Relaxed crystal structures

AsH3 (R3), relaxed in rev-vdW-DF2:
{"group": "R3", "cell": {"a": 4.519, "c": 11.452}, "sites": [["As", "3a", 0, 0, 0], ["H", "9b", 0.2808, 0.0027, 0.9239]]}

AsF3 (R3m), relaxed in rev-vdW-DF2:
{"group": "R3m", "cell": {"a": 7.544, "c": 4.227}, "sites": [["As", "3a", 0, 0, 0], ["F", "9b", 0.113, 0.226, 0.7719]]}

AsClF4 (Pmmn), relaxed in rev-vdW-DF2:
{"group": "Pmmn", "origin": 2, "cell": {"a": 5.767, "b": 6.583, "c": 6.013}, "sites": [["As", "2a", 0.25, 0.25, 0.1064], ["Cl", "2a", 0.25, 0.25, 0.7546], ["F", "4e", 0.25, 0.5164, 0.1144], ["F", "4f", 0.4955, 0.25, 0.2662]]}
